Relaxed structures: Immm CsO(011) on Fd-3m Si(110)

3 cells of CsO(011) on 3 of Si(110), with [11-1] along [001]; the film is strained by +1.5% and −2.5% in the plane and +0.9% along its normal. The learned potential PET-MAD placed the film on the substrate, for up to three pairs of terminations. DFT then relaxed up to 6 Å on each side of the interface, with the rest of the substrate held and the rest of the film rigid, and the same atoms of each slab alone.

The interface (24 Cs, 6 H, 24 O and 72 Si atoms), relaxed in r2SCAN+rVV10:
126
Lattice="0 5.431 0 -11.5209 0 0 0 0 56" pbc="T T F"
H -11.513 2.223 6.548
H -7.673 2.223 6.548
H -3.832 2.223 6.548
H -9.589 4.58 6.548
H -5.749 4.58 6.548
H -1.909 4.58 6.548
Si -9.593 0.02 7.763
Si -5.753 0.02 7.763
Si -1.913 0.02 7.763
Si -11.513 1.355 7.764
Si -7.672 1.355 7.764
Si -3.832 1.355 7.764
Si -11.515 2.723 9.664
Si -7.675 2.723 9.664
Si -3.834 2.723 9.664
Si -9.594 4.077 9.662
Si -5.754 4.077 9.662
Si -1.914 4.077 9.662
Si -9.599 0.004 11.577
Si -5.758 0.004 11.577
Si -1.918 0.004 11.577
Si -11.517 1.359 11.576
Si -7.677 1.359 11.576
Si -3.836 1.359 11.576
Si -7.681 2.716 13.491
Si -3.84 2.716 13.491
Si 0 2.716 13.491
Si -9.601 4.073 13.491
Si -5.76 4.073 13.491
Si -1.92 4.073 13.491
Si -9.601 0 15.411
Si -5.76 0 15.411
Si -1.92 0 15.411
Si -7.681 1.358 15.411
Si -3.84 1.358 15.411
Si 0 1.358 15.411
Si -7.681 2.716 17.331
Si -3.84 2.716 17.331
Si 0 2.716 17.331
Si -9.601 4.073 17.331
Si -5.76 4.073 17.331
Si -1.92 4.073 17.331
Si -9.601 0 19.251
Si -5.76 0 19.251
Si -1.92 0 19.251
Si -7.681 1.358 19.251
Si -3.84 1.358 19.251
Si 0 1.358 19.251
Si -7.681 2.716 21.171
Si -3.84 2.716 21.171
Si 0 2.716 21.171
Si -9.601 4.073 21.171
Si -5.76 4.073 21.171
Si -1.92 4.073 21.171
Si -9.601 0 23.091
Si -5.76 0 23.091
Si -1.92 0 23.091
Si -7.681 1.358 23.091
Si -3.84 1.358 23.091
Si 0 1.358 23.091
Si -11.518 2.69 25.032
Si -7.685 2.747 25.014
Si -3.848 2.696 25.02
Si -1.921 4.04 25.013
Si -9.611 4.093 25.029
Si -5.758 4.09 25.019
Si -9.562 0.069 26.947
Si -5.805 0.072 26.925
Si -3.798 1.284 26.927
Si -0.046 1.287 26.954
Si -7.683 1.484 26.989
Si -1.924 5.298 26.99
Si -3.737 3.005 28.475
Si -0.112 2.993 28.526
Si -9.506 3.766 28.482
Si -5.874 3.79 28.479
Si -7.68 2.472 29.164
Si -1.936 4.314 29.168
Cs -1.009 1.471 32.011
Cs -8.621 5.147 31.994
Cs -4.851 3.229 32.156
O -5.977 0.447 33.028
O -9.851 2.228 32.96
O -2.166 4.021 33.008
O -10.272 1.307 34.006
O -2.562 3.11 34.07
O -6.426 4.953 34.061
Cs -7.562 2.204 34.644
Cs -11.346 4.006 34.616
Cs -3.666 0.372 34.667
Cs -10.372 1.249 37.122
Cs -2.691 3.059 37.122
Cs -6.532 4.869 37.122
O -3.831 0.281 37.775
O -7.671 2.091 37.775
O -11.511 3.901 37.775
O -8.079 1.198 38.918
O -0.398 3.008 38.918
O -4.239 4.818 38.918
Cs -1.538 0.223 39.571
Cs -5.378 2.033 39.571
Cs -9.218 3.844 39.571
Cs -8.149 1.058 42.022
Cs -0.468 2.868 42.022
Cs -4.308 4.678 42.022
O -1.607 0.09 42.675
O -5.448 1.9 42.675
O -9.288 3.71 42.675
O -5.856 1.006 43.818
O -9.696 2.817 43.818
O -2.016 4.627 43.818
Cs -10.836 0.032 44.471
Cs -3.155 1.842 44.471
Cs -6.995 3.652 44.471
Cs -5.984 0.887 46.936
Cs -9.825 2.698 46.936
Cs -2.144 4.508 46.936
O -3.275 1.72 47.591
O -7.115 3.531 47.591
O -10.955 5.341 47.591
O -3.706 0.805 48.704
O -7.547 2.615 48.704
O -11.387 4.425 48.704
Cs -1.022 1.583 49.437
Cs -4.863 3.393 49.437
Cs -8.703 5.203 49.437

The strained slab of Immm CsO(011) alone (24 Cs and 24 O atoms), relaxed in r2SCAN+rVV10:
48
Lattice="0 5.431 0 -11.5209 0 0 0 0 30.72" pbc="T T F"
Cs -8.638 5.084 6.747
Cs -0.965 1.462 6.753
Cs -4.8 3.277 6.754
O -5.949 0.463 7.479
O -9.79 2.264 7.472
O -2.108 4.083 7.481
O -10.231 1.305 8.536
O -2.549 3.123 8.543
O -6.391 4.934 8.54
Cs -3.671 0.361 9.245
Cs -7.516 2.17 9.241
Cs -11.347 3.976 9.24
Cs -10.373 1.236 11.693
Cs -2.692 3.046 11.693
Cs -6.533 4.857 11.693
O -3.832 0.268 12.346
O -7.672 2.079 12.346
O -11.512 3.889 12.346
O -8.08 1.185 13.489
O -0.4 2.995 13.489
O -4.24 4.806 13.489
Cs -1.539 0.21 14.142
Cs -5.379 2.021 14.142
Cs -9.22 3.831 14.142
Cs -8.15 1.045 16.592
Cs -0.469 2.855 16.592
Cs -4.309 4.666 16.592
O -1.609 0.077 17.245
O -5.449 1.887 17.245
O -9.289 3.698 17.245
O -5.857 0.994 18.388
O -9.697 2.804 18.388
O -2.017 4.614 18.388
Cs -10.837 0.019 19.041
Cs -3.156 1.829 19.041
Cs -6.996 3.64 19.041
Cs -5.986 0.875 21.507
Cs -9.826 2.685 21.507
Cs -2.145 4.496 21.507
O -3.276 1.708 22.162
O -7.116 3.518 22.162
O -10.956 5.329 22.162
O -3.707 0.792 23.275
O -7.548 2.602 23.275
O -11.388 4.413 23.275
Cs -1.023 1.57 24.008
Cs -4.864 3.381 24.008
Cs -8.704 5.191 24.008
